Relaxed structures from a DFT study of interstitial H near the interface of HfO2/SiO2 on Si0.75Ge0.25(001) strained to Si

They can include metastable forms and reference structures, such as a clean host or a free molecule. Learned potentials proposed many of the starting structures, and made any amorphous part.

A periodic cell (Ge22H5Hf33O130Si100, charge -1), relaxed in r2SCAN:
290
Lattice="10.8885 0 0 0 10.8885 0 1.0626 -0.3853 38.1647" pbc="T T T"
O 2.841 2.77 0.063
O 8.309 8.139 0.11
Si 4.046 3.867 0.227
Si 9.474 9.275 0.204
Si 1.595 1.753 0.333
Si 1.999 7.063 0.301
Si 4.068 9.392 0.279
Si 7.204 6.987 0.405
Si 7.501 1.805 0.493
Si 9.141 3.574 0.486
Ge 2.826 0.06 1.54
Si 0.243 8.144 1.499
Si 8.513 0.055 1.639
Si 5.674 2.779 1.608
Si 3.068 5.511 1.642
Ge 5.587 8.187 1.63
Ge 8.303 5.395 1.73
Ge 0.067 2.761 1.765
Si 4.291 1.381 2.937
Ge 1.556 4.216 3.001
Si 9.808 6.795 2.959
Si 1.517 9.527 2.969
Ge 7.018 9.618 2.973
Si 6.914 4.097 3.132
Si 4.335 6.811 3.112
Si 9.765 1.299 3.176
Ge 8.405 8.163 4.346
Si 5.609 0.049 4.372
Ge 2.931 2.74 4.358
Si 8.342 2.72 4.426
Si 0.198 5.515 4.435
Si 2.908 8.205 4.369
Si 0.256 -0.041 4.47
Si 5.65 5.477 4.513
Si 1.586 1.371 5.802
Si 6.97 1.376 5.752
Si 4.256 4.111 5.785
Si 9.729 4.103 5.779
Si 7.046 6.834 5.819
Si 1.561 6.862 5.756
Si 9.738 9.525 5.775
Si 4.282 9.556 5.765
Ge 8.348 0.01 7.132
Ge 5.608 2.725 7.149
Si 2.962 0.048 7.167
Si 0.204 2.737 7.152
Ge 2.901 5.488 7.158
Si 8.407 5.478 7.176
Si 5.661 8.202 7.151
Ge 11.065 8.155 7.176
Si 9.726 1.379 8.518
Si 1.532 4.111 8.541
Ge 6.993 4.127 8.549
Si 4.321 6.832 8.526
Ge 1.565 9.578 8.547
Si 4.287 1.377 8.591
Si 9.718 6.807 8.607
Si 7.001 9.542 8.558
Si 5.683 0.029 9.938
Si 11.015 0.009 9.907
Si 2.935 2.802 9.898
Si 5.622 5.487 9.94
Ge 2.971 8.178 9.939
Si 8.35 8.197 9.946
Ge 8.359 2.706 9.954
Si 11.094 5.449 9.951
Si 1.531 1.405 11.124
Si 4.298 4.126 11.348
Si 9.686 4.13 11.294
Si 1.579 6.814 11.307
Si 6.986 6.829 11.29
Si 4.363 9.561 11.295
Si 7.007 1.331 11.4
Si 9.709 9.53 11.361
Ge 2.916 0.099 12.495
Ge 11.048 2.679 12.55
Si 5.652 2.739 12.73
Si 2.962 5.534 12.71
Ge 8.385 5.551 12.715
Si 11.066 8.108 12.67
Si 8.343 -0.037 12.817
Ge 5.678 8.188 12.759
Si 1.586 9.579 13.847
Ge 1.468 4.16 13.915
Si 4.209 1.399 14.023
Si 9.749 1.347 14.076
Si 6.973 4.133 14.098
Si 9.562 7.094 14.148
Si 4.22 6.921 14.2
Ge 6.967 9.564 14.362
Si 2.57 2.559 15.204
Si 10.777 5.381 15.17
Si 0.522 0.179 15.293
Si 8.683 3.032 15.294
Si 3.219 8.802 15.328
Si 5.824 5.727 15.442
Si 4.955 10.503 15.351
O 1.553 1.383 15.724
O 9.755 4.189 15.775
O 7.087 6.649 15.917
H 0.714 5.899 16.292
Si 7.57 8.171 16.262
O 8.142 2.258 16.642
O 3.056 3.299 16.574
O 11.182 10.269 16.724
H 5.184 0.054 16.76
O 2.452 8.649 16.815
O 5.109 5.325 16.864
O 8.883 8.099 17.244
H 6.53 8.701 17.202
Si 1.265 9.364 17.673
Si 2.59 3.374 18.111
Si 7.868 2.709 18.162
O 6.46 3.507 18.172
O 1.068 3.966 18.242
O 10.042 5.913 18.215
Si 5.302 4.628 18.291
Si 9.8 7.5 18.415
O 11.224 8.264 18.42
O 2.683 1.897 18.743
O 9.232 3.461 18.668
O 3.812 4.208 18.814
Si 10.508 4.48 18.811
O 1.965 10.253 18.843
O 7.535 1.442 19.094
O 5.924 5.587 19.456
Si 2.067 0.748 19.668
O 9.035 7.709 19.87
O 0.565 1.269 20.05
O 6.696 10.052 20.157
Si 7.556 0.533 20.411
O 10.736 4.699 20.398
O 9.14 0.227 20.67
O 2.929 0.568 21.027
Si 6.38 5.176 20.956
Si 10.414 1.018 21.231
O 7.83 4.531 21.245
Si 9.2 7.971 21.449
Hf 6.009 8.77 21.457
O 5.281 4.142 21.597
O 6.378 6.637 21.688
O 7.061 1.222 21.785
O 3.246 5.746 21.833
O 10.338 8.959 21.841
Hf 9.717 4.445 21.987
O 10.041 2.398 22.084
O 4.159 8.214 22.073
O 2.84 3.132 22.324
Si 3.884 4.349 22.348
O 9.34 6.56 22.302
O 1.552 7.695 22.321
O 7.841 8.536 22.255
O 11.11 0.284 22.504
Si 3.012 7.172 22.542
O 5.421 10.243 22.73
Hf 3.133 1.024 22.928
O 11.287 4.795 23.318
Hf 0.711 9.232 23.316
Hf 7.569 6.602 23.509
O 2.61 9.946 23.457
Hf 6.579 0.835 23.671
O 4.892 1.926 23.732
O 1.603 1.808 23.921
O 3.84 4.575 24.011
O 6.46 4.972 23.994
Hf 10.443 1.531 24.122
O 8.852 4.836 24.137
O 8.411 1.954 24.17
O 3.34 7.183 24.219
O 5.875 7.58 24.231
Hf 1.846 3.819 24.342
Hf 4.452 9.172 24.284
O 11.462 7.817 24.838
Hf 10.423 6.021 24.891
O 10.641 10.591 24.9
O 8.72 7.432 24.961
O 6.225 10.131 25.046
O 3.72 0.317 25.24
Hf 7.501 3.579 25.182
Hf 5.032 5.893 25.156
O 10.997 3.055 25.43
O 1.372 5.466 25.634
O 6.573 1.651 25.696
Hf 4.534 2.173 25.872
O 2.717 3.001 26.073
O 5.584 3.986 26.111
Hf 2.155 7.3 26.178
O 3.714 8.753 26.193
O 6.696 6.25 26.496
O 3.753 6 26.679
O 8.605 9.751 26.685
O 9.789 5.98 26.773
Hf 6.824 -0.258 26.907
Hf 8.295 7.565 26.949
O 1.457 0.757 27.019
O 1.282 9.104 27.038
Hf 10.524 10.402 26.955
O 7.993 3.736 27.075
Hf 3.024 10.455 27.07
O 9.923 1.432 27.2
Hf 0.94 2.697 27.322
O 4.69 0.884 27.521
O 6.487 8.809 27.717
Hf 6.507 4.896 28.061
O 1.944 6.887 28.24
O 9.972 7.929 28.186
O 7.263 1.117 28.348
O 10.388 3.894 28.365
Hf 8.876 2.476 28.542
O 2.235 3.777 28.488
O 4.898 3.664 28.639
Hf 3.38 5.454 28.664
O 8.023 6.151 28.715
Hf 9.956 5.836 28.912
O 5.222 6.379 29.013
O 2.772 9.701 29.036
O 10.617 10.317 29.039
Hf 0.832 8.493 29.143
Hf 5.594 1.863 29.364
O 0.92 1.849 29.512
Hf 5.759 8.318 29.548
O 7.296 3.447 29.567
O 5.409 10.475 29.829
O 3.723 1.491 30.057
O 11.066 6.917 30.277
O 9.274 1.861 30.437
Hf 2.352 2.952 30.364
O 2.897 5.097 30.548
O 7.378 8.191 30.522
Hf 10.895 0.472 30.749
Hf 3.605 10.349 30.687
O 9.533 4.648 30.893
O 4.4 8.456 31.051
O 0.911 9.343 31.051
O 5.844 2.487 31.399
Hf 7.923 3.224 31.557
O 1.942 0.837 31.762
O 1.046 3.667 31.815
Si 10.568 4.484 32.114
Si 7.704 8.385 32.093
O 3.494 3.361 32.233
O 7.064 4.912 32.222
Hf 11.157 7.849 32.305
O 9.874 0.076 32.439
O 2.384 7.193 32.419
O 9.164 7.821 32.356
O 7.457 9.932 32.468
Hf 2.504 5.164 32.624
Si 4.826 2.582 32.674
O 7.796 1.684 32.784
O 11.225 5.793 32.783
O 6.491 7.572 32.906
O 3.204 9.818 32.862
O 4.256 1.096 33.038
Si 8.4 0.226 33.082
O 4.715 5.924 33.095
Hf 4.045 7.931 33.121
Si 2.741 0.457 33.152
O 9.739 3.569 33.209
Si 6.365 5.919 33.242
O 5.436 3.304 34.003
O 11.186 8.711 34.088
O 1.914 0.764 34.466
O 2.432 5.174 34.582
O 8.249 0.044 34.703
O 7.177 5.82 34.652
Si 9.965 3.417 34.874
O 3.406 7.586 34.973
O 11.495 2.87 35.197
O 8.771 2.488 35.404
O 9.626 4.899 35.409
O 9.249 7.454 35.384
O 3.476 2.53 35.468
Si 5.103 2.785 35.534
Si 10.746 8.126 35.521
Si 1.944 1.95 35.586
Si 8.478 6.046 35.614
Si 2.428 6.426 35.606
Si 7.791 1.22 35.715
O 6.179 1.547 35.66
O 11.807 6.957 35.869
O 5.439 3.783 36.777
O 10.809 9.201 36.764
O 1.849 1.264 37.045
O 2.834 5.855 37.071
O 7.863 5.975 37.111
O 8.117 0.758 37.215
H 5.781 9.578 37.233
H 10.695 3.614 37.326
O 4.019 7.906 37.959

A periodic cell (Ge22H5Hf33O130Si100, charge -1), relaxed in r2SCAN:
290
Lattice="10.8885 0 0 0 10.8885 0 1.0626 -0.3853 38.1647" pbc="T T T"
O 2.844 2.753 0.083
O 8.311 8.126 0.126
Si 4.051 3.85 0.225
Si 9.479 9.259 0.198
Si 1.596 1.736 0.33
Si 2 7.044 0.291
Si 4.074 9.375 0.282
Si 7.206 6.97 0.4
Si 7.504 1.787 0.485
Si 9.146 3.555 0.485
Ge 2.829 0.042 1.54
Si 0.245 8.123 1.495
Si 8.515 0.037 1.635
Si 5.678 2.758 1.607
Si 3.069 5.492 1.638
Ge 5.589 8.165 1.632
Ge 8.305 5.376 1.726
Ge 0.067 2.738 1.767
Si 4.295 1.359 2.937
Ge 1.558 4.195 2.998
Si 9.809 6.774 2.958
Si 1.521 9.505 2.966
Ge 7.021 9.598 2.971
Si 6.919 4.076 3.127
Si 4.335 6.789 3.111
Si 9.764 1.277 3.176
Ge 8.403 8.14 4.346
Si 5.612 0.024 4.373
Ge 2.932 2.717 4.356
Si 8.342 2.699 4.426
Si 0.2 5.491 4.433
Si 2.909 8.183 4.368
Si 5.653 5.451 4.508
Si 0.258 10.823 4.466
Si 1.588 1.345 5.8
Si 6.971 1.353 5.753
Si 4.263 4.083 5.78
Si 9.732 4.079 5.778
Si 1.564 6.836 5.755
Si 7.041 6.807 5.82
Si 4.282 9.53 5.768
Si 9.741 9.499 5.772
Ge 8.356 -0.013 7.128
Si 2.96 0.02 7.169
Si 0.207 2.71 7.152
Ge 5.601 2.692 7.153
Ge 2.913 5.463 7.15
Si 8.406 5.451 7.174
Ge 11.065 8.129 7.174
Si 5.654 8.169 7.158
Si 9.736 1.348 8.523
Si 1.555 4.08 8.527
Ge 6.994 4.094 8.541
Si 4.311 6.801 8.545
Si 7.006 9.515 8.543
Si 4.281 1.343 8.601
Si 9.719 6.78 8.604
Ge 1.563 9.547 8.551
Si 5.683 -0.021 9.929
Si 11.03 -0.016 9.921
Ge 8.352 2.667 9.946
Si 2.925 2.767 9.912
Si 5.624 5.445 9.941
Si 11.119 5.422 9.923
Si 8.352 8.18 9.938
Ge 2.955 8.152 9.964
Si 1.531 1.373 11.167
Si 9.736 4.08 11.239
Si 1.56 6.775 11.334
Si 6.973 6.825 11.269
Si 4.367 9.527 11.31
Si 6.997 1.283 11.384
Si 4.295 4.089 11.353
Si 9.686 9.531 11.368
Ge 2.964 0.091 12.53
Ge 11.005 2.622 12.583
Ge 8.397 5.483 12.591
Si 5.655 2.679 12.715
Si 2.973 5.507 12.722
Si 11.09 8.159 12.682
Si 8.317 -0.058 12.84
Ge 5.646 8.124 12.779
Ge 1.542 4.04 13.88
Si 1.638 9.568 13.879
Si 7.052 4.09 13.955
Si 4.292 1.325 14.104
Si 9.727 6.831 14.073
Si 9.697 1.316 14.154
Si 4.23 6.836 14.263
Ge 6.999 9.455 14.37
Si 2.624 2.493 15.249
Si 10.915 5.205 15.228
Si 0.52 0.156 15.29
Si 8.627 3.038 15.365
Si 5.892 5.546 15.354
Si 3.234 8.732 15.383
Si 5.033 10.384 15.416
Si 8.194 7.738 15.648
O 1.576 1.327 15.72
O 9.797 4.121 15.798
O 7.045 6.608 15.892
H 0.798 5.826 16.324
O 5.42 4.585 16.545
O 2.973 3.321 16.576
O 7.918 2.511 16.726
O 11.138 10.238 16.694
H 5.286 -0.079 16.822
O 2.424 8.655 16.84
O 8.851 8.029 17.131
H 4.844 6.468 17.673
Si 1.238 9.396 17.69
Si 2.65 3.486 18.147
Si 5.275 5.103 18.183
O 10.053 5.926 18.173
Si 7.781 2.962 18.292
O 1.1 4.031 18.28
Si 9.762 7.502 18.381
O 11.168 8.309 18.415
O 6.607 4.005 18.553
O 9.303 3.46 18.71
O 3.84 4.4 18.722
O 2.749 2.008 18.806
Si 10.54 4.519 18.846
O 1.942 10.354 18.789
O 7.388 1.62 19.117
O 5.791 5.924 19.602
Si 2.083 0.832 19.664
O 8.979 7.724 19.817
O 0.584 1.347 20.047
O 6.679 10.121 20.111
Si 7.514 0.622 20.364
O 10.753 4.817 20.416
O 9.12 0.336 20.537
Si 6.363 5.255 20.941
O 2.926 0.572 21.02
Si 10.383 1.082 21.182
O 7.832 4.622 21.237
Si 9.191 8.007 21.405
Hf 6.018 8.78 21.388
O 5.309 4.176 21.604
O 10.371 8.974 21.723
O 7.078 1.245 21.791
O 3.242 5.755 21.836
O 6.393 6.672 21.806
Hf 9.697 4.501 21.977
O 10.024 2.453 22.054
O 4.183 8.229 22.101
O 7.849 8.611 22.201
O 2.859 3.149 22.314
Si 3.907 4.367 22.339
O 9.34 6.622 22.303
O 1.571 7.724 22.289
O 11.022 0.304 22.465
Si 3.021 7.183 22.534
O 5.452 10.237 22.703
Hf 3.137 1.044 22.92
O 11.287 4.832 23.31
Hf 0.701 9.253 23.256
O 2.591 9.972 23.432
Hf 7.568 6.621 23.524
Hf 6.586 0.844 23.657
O 4.901 1.936 23.718
O 1.585 1.828 23.872
O 3.85 4.583 24.009
O 6.471 4.982 24.022
Hf 10.43 1.553 24.086
O 8.858 4.868 24.131
O 8.408 1.98 24.163
O 3.337 7.19 24.211
Hf 4.466 9.171 24.247
Hf 1.843 3.842 24.312
O 5.88 7.594 24.294
O 11.471 7.845 24.797
Hf 10.429 6.053 24.877
O 10.64 10.617 24.877
O 8.735 7.474 24.968
O 6.21 10.151 25.04
O 3.701 0.346 25.216
Hf 7.508 3.596 25.186
Hf 5.031 5.902 25.163
O 10.998 3.073 25.407
O 1.374 5.489 25.621
O 6.575 1.668 25.689
Hf 4.534 2.192 25.847
O 2.711 3.016 26.046
O 5.584 3.997 26.132
Hf 2.154 7.326 26.153
O 3.707 8.778 26.165
O 6.706 6.257 26.51
O 3.749 6.026 26.679
O 8.604 9.776 26.679
O 9.794 5.997 26.766
Hf 6.82 -0.24 26.894
Hf 8.294 7.583 26.943
Hf 10.524 10.427 26.925
O 1.454 0.778 27.009
O 1.274 9.121 27.019
Hf 3.024 10.477 27.04
O 7.996 3.748 27.082
O 9.924 1.455 27.187
Hf 0.937 2.719 27.289
O 4.685 0.905 27.505
O 6.488 8.825 27.711
Hf 6.507 4.908 28.067
O 1.931 6.903 28.225
O 9.965 7.943 28.184
O 7.26 1.13 28.343
O 10.391 3.905 28.36
Hf 8.878 2.487 28.533
O 2.236 3.791 28.47
Hf 3.372 5.475 28.65
O 4.892 3.683 28.663
O 8.029 6.153 28.726
Hf 9.96 5.85 28.894
O 5.215 6.396 29.013
O 2.772 9.71 29.013
O 10.62 10.334 29.023
Hf 0.829 8.51 29.122
Hf 5.589 1.874 29.354
O 0.92 1.864 29.514
Hf 5.757 8.334 29.537
O 7.295 3.45 29.569
O 5.397 10.482 29.819
O 3.72 1.498 30.055
Hf 2.356 2.968 30.344
O 11.063 6.935 30.272
O 9.272 1.864 30.434
O 2.879 5.118 30.538
O 7.375 8.206 30.516
Hf 10.896 0.483 30.732
Hf 3.589 10.353 30.669
O 9.536 4.643 30.899
O 4.397 8.465 31.048
O 0.926 9.354 31.037
O 5.853 2.478 31.401
Hf 7.928 3.225 31.547
O 1.944 0.841 31.761
O 1.057 3.671 31.816
Si 10.576 4.485 32.114
Si 7.705 8.396 32.084
O 3.509 3.378 32.215
O 7.069 4.913 32.224
Hf 11.159 7.856 32.281
O 9.881 0.074 32.431
O 2.385 7.203 32.418
O 9.166 7.835 32.353
O 7.456 9.942 32.466
Hf 2.508 5.173 32.607
Si 4.829 2.589 32.667
O 7.811 1.695 32.796
O 11.229 5.801 32.776
O 6.498 7.579 32.902
O 3.21 9.826 32.865
Si 8.41 0.231 33.074
Si 2.743 0.463 33.147
O 4.251 1.114 33.055
O 4.72 5.932 33.09
Hf 4.048 7.941 33.107
O 9.758 3.57 33.218
Si 6.369 5.926 33.233
O 5.434 3.309 34.004
O 11.192 8.703 34.083
O 1.915 0.766 34.465
O 2.435 5.171 34.574
O 7.179 5.825 34.649
O 8.264 0.042 34.7
Si 9.974 3.417 34.876
O 3.414 7.586 34.972
O 11.502 2.871 35.217
O 8.786 2.486 35.42
O 9.63 4.895 35.422
O 9.255 7.45 35.393
O 3.482 2.526 35.486
Si 5.109 2.78 35.526
Si 10.755 8.118 35.511
Si 1.95 1.946 35.585
Si 8.481 6.043 35.607
Si 2.437 6.423 35.591
Si 7.801 1.217 35.706
O 6.189 1.546 35.659
O 11.817 6.955 35.878
O 5.444 3.769 36.783
O 10.811 9.19 36.766
O 1.853 1.252 37.047
O 2.843 5.843 37.062
O 7.862 5.968 37.108
O 8.117 0.746 37.21
H 5.791 9.561 37.24
H 10.712 3.603 37.334
O 4.021 7.893 37.97

A periodic cell (Ge22H5Hf33O130Si100, charge -1), relaxed in r2SCAN:
290
Lattice="10.8885 0 0 0 10.8885 0 1.0626 -0.3853 38.1647" pbc="T T T"
O 2.851 2.762 0.059
O 8.321 8.13 0.109
Si 4.053 3.862 0.227
Si 9.481 9.271 0.206
Si 1.602 1.748 0.331
Si 2.003 7.058 0.298
Si 4.077 9.384 0.276
Si 7.212 6.981 0.406
Si 7.508 1.8 0.49
Si 9.15 3.568 0.484
Ge 2.836 0.053 1.537
Si 0.25 8.139 1.499
Si 8.518 0.049 1.637
Si 5.683 2.772 1.605
Si 3.072 5.504 1.637
Ge 5.595 8.181 1.629
Ge 8.313 5.388 1.729
Ge 0.076 2.754 1.764
Si 4.304 1.371 2.935
Ge 1.566 4.208 2.999
Si 9.818 6.787 2.96
Si 1.529 9.519 2.967
Ge 7.028 9.609 2.972
Si 6.925 4.087 3.128
Si 4.341 6.802 3.105
Si 9.774 1.29 3.172
Ge 8.414 8.155 4.348
Si 5.622 0.038 4.373
Ge 2.944 2.732 4.354
Si 8.352 2.708 4.424
Si 0.21 5.505 4.434
Si 2.919 8.195 4.366
Si 5.655 5.465 4.503
Si 0.267 10.839 4.464
Si 1.6 1.363 5.794
Si 6.985 1.363 5.753
Si 4.271 4.099 5.785
Si 9.741 4.091 5.775
Si 1.576 6.85 5.755
Si 7.045 6.819 5.809
Si 4.293 9.541 5.764
Si 9.753 9.516 5.774
Ge 8.369 0 7.136
Si 0.223 2.726 7.148
Ge 5.62 2.709 7.148
Si 2.975 0.039 7.158
Ge 2.918 5.475 7.158
Si 8.405 5.462 7.16
Ge 11.079 8.144 7.172
Si 5.668 8.182 7.153
Si 9.756 1.369 8.523
Si 1.555 4.093 8.538
Ge 7.011 4.106 8.545
Si 4.335 6.809 8.54
Si 7.018 9.521 8.547
Ge 1.583 9.568 8.54
Si 4.3 1.358 8.587
Si 9.715 6.792 8.581
Si 5.699 -0.001 9.921
Si 11.051 0.001 9.914
Si 2.955 2.783 9.9
Si 11.078 5.43 9.914
Si 5.641 5.454 9.947
Ge 2.984 8.177 9.941
Si 8.366 8.179 9.939
Ge 8.381 2.688 9.954
Si 1.565 1.389 11.149
Si 9.714 4.113 11.295
Si 1.543 6.802 11.256
Si 7.001 6.819 11.285
Si 4.398 9.538 11.302
Si 7.023 1.3 11.375
Si 4.317 4.093 11.359
Si 9.705 9.541 11.353
Ge 2.997 0.104 12.514
Ge 11.061 2.655 12.565
Si 2.937 5.548 12.633
Si 5.721 2.705 12.729
Ge 8.347 5.479 12.707
Si 11.127 8.182 12.652
Si 8.348 -0.052 12.826
Ge 5.679 8.13 12.775
Ge 1.596 4.076 13.877
Si 1.667 9.591 13.864
Si 4.34 1.338 14.069
Si 9.762 1.329 14.097
Si 6.943 4.149 14.145
Si 9.789 6.863 14.061
Si 4.221 6.814 14.167
Ge 7.043 9.449 14.371
Si 2.76 2.579 15.233
Si 4.922 4.841 15.244
Si 10.934 5.203 15.215
Si 0.609 0.219 15.286
Si 8.67 3.021 15.301
Si 3.276 8.715 15.321
Si 5.06 10.381 15.374
O 1.651 1.408 15.67
Si 8.354 7.825 15.67
O 9.82 4.109 15.795
O 7.454 6.511 15.998
H 0.802 5.801 16.338
H 6.604 6.47 16.462
O 8.101 2.287 16.66
O 3.009 3.243 16.704
O 11.271 10.299 16.715
H 5.278 -0.092 16.793
O 2.505 8.629 16.817
O 5.194 5.405 16.863
O 9.011 8.235 17.142
Si 1.345 9.395 17.669
Si 7.814 2.754 18.171
Si 2.544 3.418 18.216
O 6.369 3.49 18.206
O 10.054 5.995 18.177
O 1.013 3.994 18.293
Si 5.268 4.675 18.294
Si 9.844 7.59 18.376
O 11.286 8.323 18.445
O 9.153 3.564 18.663
O 3.763 4.326 18.837
Si 10.453 4.554 18.812
O 2.072 10.304 18.809
O 2.68 1.996 18.949
O 7.54 1.48 19.115
O 5.931 5.624 19.447
Si 2.064 0.746 19.725
O 9.03 7.798 19.806
O 11.408 1.173 20.047
O 6.63 10.094 20.152
Si 7.509 0.562 20.421
O 10.672 4.783 20.396
O 9.079 0.218 20.71
Si 6.358 5.204 20.954
O 2.882 0.523 21.101
Si 10.37 1.002 21.242
O 7.797 4.548 21.263
Si 9.184 8.006 21.403
Hf 5.977 8.805 21.464
O 5.255 4.169 21.585
O 6.35 6.668 21.683
O 7.009 1.255 21.791
O 3.22 5.76 21.841
O 10.34 8.964 21.816
Hf 9.688 4.46 21.992
O 10.031 2.412 22.061
O 4.132 8.234 22.08
O 9.301 6.587 22.25
O 7.827 8.574 22.218
O 2.83 3.139 22.343
O 1.53 7.702 22.34
Si 3.866 4.365 22.352
O 11.051 0.287 22.533
Si 2.992 7.186 22.551
O 5.384 10.274 22.744
Hf 3.125 1.028 22.982
O 11.27 4.811 23.317
Hf 0.682 9.239 23.324
Hf 7.561 6.629 23.488
O 2.576 9.946 23.499
Hf 6.559 0.86 23.683
O 4.886 1.963 23.757
O 1.575 1.819 23.927
O 3.827 4.598 24.015
O 6.451 5.001 23.988
Hf 10.42 1.546 24.129
O 8.84 4.865 24.122
O 8.392 1.985 24.16
O 3.329 7.199 24.227
O 5.866 7.606 24.223
Hf 1.831 3.834 24.341
Hf 4.436 9.184 24.293
Hf 10.413 6.031 24.897
O 11.442 7.829 24.85
O 10.616 10.609 24.915
O 8.709 7.448 24.951
O 6.211 10.151 25.053
O 3.707 0.345 25.237
Hf 7.489 3.606 25.177
Hf 5.024 5.917 25.151
O 10.98 3.08 25.433
O 1.364 5.482 25.635
O 6.57 1.672 25.709
Hf 4.531 2.2 25.892
O 2.705 3.015 26.07
O 5.577 4.011 26.104
Hf 2.145 7.316 26.18
O 3.707 8.772 26.202
O 6.686 6.269 26.495
O 3.746 6.017 26.678
O 8.591 9.764 26.69
O 9.771 5.991 26.773
Hf 6.808 -0.244 26.914
Hf 8.284 7.581 26.943
O 1.444 0.773 27.02
O 1.272 9.12 27.041
Hf 10.509 10.415 26.961
O 7.985 3.753 27.072
Hf 3.011 10.472 27.072
O 9.912 1.448 27.202
Hf 0.928 2.713 27.321
O 4.685 0.887 27.523
O 6.477 8.818 27.718
Hf 6.498 4.91 28.057
O 1.936 6.901 28.241
O 9.964 7.942 28.183
O 7.257 1.129 28.354
O 10.379 3.911 28.366
Hf 8.866 2.493 28.542
O 2.227 3.789 28.486
O 4.892 3.664 28.621
Hf 3.369 5.467 28.659
O 8.011 6.168 28.715
Hf 9.942 5.851 28.913
O 5.213 6.384 29.014
O 2.761 9.718 29.036
O 10.606 10.329 29.045
Hf 0.823 8.506 29.145
Hf 5.589 1.873 29.367
O 0.912 1.863 29.513
Hf 5.754 8.324 29.548
O 7.287 3.463 29.567
O 5.404 10.482 29.83
O 3.717 1.501 30.056
O 11.057 6.93 30.276
O 9.267 1.876 30.436
Hf 2.347 2.963 30.362
O 2.897 5.104 30.546
O 7.371 8.197 30.524
Hf 3.6 10.358 30.686
Hf 10.889 0.485 30.751
O 9.525 4.661 30.895
O 4.392 8.463 31.048
O 0.905 9.353 31.053
O 5.838 2.5 31.398
Hf 7.917 3.236 31.557
O 1.937 0.846 31.762
O 1.041 3.679 31.811
Si 10.562 4.494 32.114
Si 7.698 8.395 32.094
O 3.487 3.368 32.234
O 7.06 4.924 32.223
Hf 11.152 7.86 32.306
O 9.867 0.087 32.438
O 2.379 7.202 32.418
O 9.158 7.834 32.359
O 7.449 9.943 32.463
Hf 2.498 5.173 32.621
Si 4.82 2.592 32.675
O 7.788 1.694 32.783
O 11.22 5.803 32.782
O 6.486 7.583 32.909
O 3.2 9.826 32.86
O 4.252 1.103 33.035
Si 8.392 0.236 33.08
O 4.712 5.933 33.095
Hf 4.04 7.939 33.121
Si 2.738 0.465 33.151
O 9.737 3.575 33.207
Si 6.361 5.929 33.244
O 5.432 3.31 34.003
O 11.184 8.717 34.09
O 1.912 0.769 34.465
O 2.429 5.178 34.578
O 8.244 0.049 34.7
O 7.174 5.829 34.653
Si 9.964 3.421 34.873
O 3.401 7.591 34.972
O 11.494 2.873 35.196
O 8.77 2.491 35.403
O 9.625 4.903 35.407
O 9.247 7.458 35.385
O 3.475 2.536 35.467
Si 5.102 2.788 35.534
Si 10.745 8.129 35.523
Si 1.944 1.954 35.586
Si 8.477 6.05 35.614
Si 2.426 6.429 35.604
Si 7.79 1.224 35.714
O 6.178 1.551 35.66
O 11.805 6.958 35.867
O 5.442 3.785 36.777
O 10.812 9.202 36.766
O 1.852 1.264 37.044
O 2.835 5.853 37.066
O 7.865 5.973 37.111
O 8.12 0.757 37.211
H 5.788 9.568 37.228
H 10.705 3.611 37.324
O 4.026 7.899 37.958
